Relaxed point defects in VSiO3 (C2/c)

Each is one defect in a periodic cell, named by the atoms that it adds and removes. Nearby atoms may have rearranged, and its site needn't be the most stable one. Unless it was free, the lattice is the bulk crystal's, which may come from another functional.

One Si vacancy (O72Si23V24, net moment 1.1 μB), relaxed in r2SCAN:
119
Lattice="-0.9959 8.9465 4.8381 -9.5785 -8.9465 -0.2655 -0.9959 -17.8931 4.8381" pbc="T T T"
O -8.874 -8.179 0.393
O -3.708 -3.663 0.624
V -9.77 -9.75 0.96
Si -2.117 -3.651 0.962
V -5.081 -5.375 1.119
O -6.344 -3.672 1.529
O -6.259 -6.509 1.741
O -1.533 -2.358 1.686
O -1.607 0.8 1.72
O -6.444 -9.666 1.876
O -1.823 -4.964 1.961
O -8.778 -12.893 2.654
O -8.74 -3.951 2.653
O -3.981 -8.395 2.791
O -4.009 0.527 2.779
O -9.008 -18.718 2.91
O -9.037 -15.494 2.896
O -8.981 -9.772 2.882
O -9.05 -6.539 2.901
O -4.247 -11.022 3.007
O -4.249 -2.075 3.029
O -4.214 -14.242 3.07
O -4.238 -5.294 3.063
Si -7.412 -18.701 3.223
Si -7.34 -9.779 3.176
Si -7.34 -0.688 3.265
Si -2.622 -14.228 3.39
V -10.327 -11.352 3.393
V -10.322 -8.115 3.38
Si -2.641 -5.258 3.388
V -10.28 -2.399 3.355
Si -2.618 3.672 3.385
V -5.546 -15.847 3.498
V -5.564 -12.557 3.535
V -5.606 -6.89 3.507
V -5.563 -3.605 3.516
V -5.585 2.025 3.477
Si -8.461 -14.217 3.635
V -0.753 -11.38 3.639
V -0.759 -8.101 3.63
Si -8.453 -5.271 3.645
Si -3.675 -9.736 3.75
Si -3.694 -0.788 3.775
O -6.872 0.658 3.943
O -6.832 -19.985 3.956
O -6.871 -14.24 3.965
O -6.875 -5.273 4.032
O -6.832 -2.028 4.02
O -2.026 -15.513 4.116
O -6.907 -11.052 4.076
O -2.084 -9.77 4.095
O -2.057 -6.541 4.109
O -2.097 -0.813 4.102
O -2.055 2.384 4.119
O -7.096 -17.373 4.192
O -7.096 -8.424 4.201
O -2.307 -12.91 4.374
O -2.349 -3.939 4.376
O -2.301 4.994 4.371
O -9.271 -22.925 5.081
O -9.271 -13.944 5.071
O -9.275 -4.974 5.073
O -4.472 -18.415 5.2
O -4.473 -9.469 5.196
O -4.492 -0.491 5.21
O -9.529 -20.322 5.304
O -9.495 -17.065 5.315
O -9.502 -8.127 5.33
O -9.553 -2.381 5.315
O -4.722 -15.811 5.437
O -9.563 -11.357 5.352
O -4.752 2.138 5.437
O -4.703 -12.597 5.479
O -4.747 -6.87 5.455
O -4.758 -3.6 5.484
Si -7.897 -17.136 5.648
Si -7.902 -8.16 5.633
V -10.781 -24.503 5.8
V -10.798 -18.743 5.791
Si -3.113 -12.619 5.809
Si -3.163 -3.648 5.809
V -6.047 -19.95 5.91
V -6.028 -14.267 5.915
V -6.05 -11.008 5.942
Si -8.941 -21.592 6.045
V -1.244 -6.515 6.035
V -6.048 -5.304 5.959
V -6.149 -1.966 5.96
Si -8.964 -12.633 6.076
Si -8.963 -3.652 6.06
V -1.267 -0.832 6.061
V -1.25 2.428 6.059
Si -4.181 -17.095 6.192
Si -4.159 -8.152 6.18
Si -4.2 0.832 6.182
O -7.305 -15.846 6.373
O -7.37 -12.622 6.403
O -7.338 -6.881 6.391
O -7.373 -3.638 6.399
O -7.614 -18.517 6.531
O -2.534 -11.334 6.537
O -2.563 -8.127 6.517
O -2.572 -2.376 6.544
O -2.602 0.85 6.509
O -7.6 -9.48 6.627
O -2.798 -13.937 6.794
O -2.838 -4.981 6.78
O -9.758 -12.944 7.513
O -4.957 -8.441 7.62
O -10.044 -15.52 7.711
O -9.961 -18.676 7.756
O -5.205 -14.244 7.887
O -5.214 -11.045 7.889
V -11.276 -17.061 8.188
V -6.53 -12.59 8.341
Si -9.449 -14.28 8.498
Si -4.646 -9.755 8.612
O -7.853 -14.263 8.827
O -3.048 -9.762 8.944
